Relaxed surfaces of Sc3AsS2 (Immm)

Miller indices refer to the conventional cell with roughly a = 3.8 Å, b = 5.3 Å, c = 11.3 Å. A slab's termination, or an adsorbate's site, needn't be the most stable one. Unless it was free, the lattice is the bulk crystal's, which may come from another functional.

A (010) slab (5 As, 10 S and 15 Sc atoms), relaxed in r2SCAN+rVV10:
30
Lattice="3.7436 0 0 0 11.1977 0 0 0 25.4737" pbc="T T F"
As 1.872 5.599 7.232
S 1.872 1.843 7.347
S 1.872 9.354 7.347
Sc 0 0 7.586
Sc 0 3.731 7.615
Sc 0 7.467 7.615
Sc 1.872 1.898 10.05
Sc 1.872 5.599 10.022
Sc 1.872 9.3 10.05
As 0 0 10.123
S 0 3.741 10.127
S 0 7.456 10.127
Sc 0 0 12.737
S 1.872 1.866 12.737
Sc 0 3.712 12.737
As 1.872 5.599 12.737
Sc 0 7.486 12.737
S 1.872 9.332 12.737
S 0 3.741 15.347
S 0 7.456 15.347
As 0 0 15.351
Sc 1.872 1.898 15.424
Sc 1.872 9.3 15.424
Sc 1.872 5.599 15.452
Sc 0 0 17.888
Sc 0 3.731 17.859
Sc 0 7.467 17.859
S 1.872 1.843 18.127
S 1.872 9.354 18.127
As 1.872 5.599 18.241

A (105) slab (6 As, 12 S and 18 Sc atoms), relaxed in r2SCAN+rVV10:
36
Lattice="5.2869 0 0 -2.6434 10.9059 0 0 0 25.8338" pbc="T T F"
S 2.643 2.028 7.38
Sc 0 2.189 7.595
As 0 4.69 7.872
Sc 2.643 4.495 8.298
S 2.643 7.095 8.692
Sc 0 7.046 8.987
S 0 9.596 9.348
Sc 2.643 9.51 9.54
Sc 2.643 1.286 9.909
As 0 1.241 9.988
Sc 0 3.867 10.616
S 2.643 3.809 10.713
Sc 2.643 6.368 11.269
S 0 6.39 11.363
Sc 0 8.988 11.999
As 2.643 8.954 12.003
S 2.643 0.618 12.592
Sc 0 0.667 12.598
Sc 2.643 3.137 13.236
S 0 3.187 13.242
Sc 0 5.722 13.834
As 2.643 5.756 13.83
S 0 8.32 14.471
Sc 2.643 8.342 14.565
S 2.643 10.901 15.121
Sc 0 10.843 15.217
As 2.643 2.563 15.846
Sc 0 2.518 15.925
Sc 2.643 5.2 16.294
S 0 5.114 16.486
Sc 0 7.664 16.847
S 2.643 7.615 17.142
Sc 2.643 10.215 17.536
As 0 10.02 17.962
Sc 2.643 1.615 18.239
S 0 1.776 18.454

A (107) slab (7 As, 14 S and 21 Sc atoms), relaxed in r2SCAN+rVV10:
42
Lattice="5.2869 0 0 -2.6434 14.2487 0 0 0 25.7335" pbc="T T F"
S 2.643 1.645 7.407
Sc 0 1.766 7.642
As 0 4.189 8.289
Sc 2.643 3.935 8.687
S 0 12.319 8.851
Sc 2.643 12.414 9.078
S 2.643 6.414 9.424
Sc 0 6.358 9.737
Sc 2.643 0.539 9.81
As 0 0.559 9.922
S 0 8.825 10.331
Sc 2.643 8.714 10.506
Sc 0 3.015 10.915
S 2.643 2.93 10.975
Sc 0 11.28 11.29
As 2.643 11.27 11.329
Sc 2.643 5.36 11.9
S 0 5.373 12.017
S 0 13.735 12.343
Sc 2.643 13.767 12.385
Sc 0 7.843 12.867
As 2.643 7.843 12.867
Sc 2.643 1.918 13.349
S 0 1.95 13.391
S 0 10.312 13.716
Sc 2.643 10.325 13.833
Sc 0 4.405 14.443
As 2.643 4.415 14.404
Sc 0 12.67 14.818
S 2.643 12.755 14.758
Sc 2.643 6.971 15.228
S 0 6.86 15.403
As 2.643 0.877 15.812
Sc 0 0.898 15.924
Sc 0 9.327 15.997
S 2.643 9.271 16.31
Sc 2.643 3.271 16.656
S 0 3.366 16.882
Sc 2.643 11.75 17.046
As 0 11.496 17.444
Sc 0 13.919 18.092
S 2.643 14.04 18.327
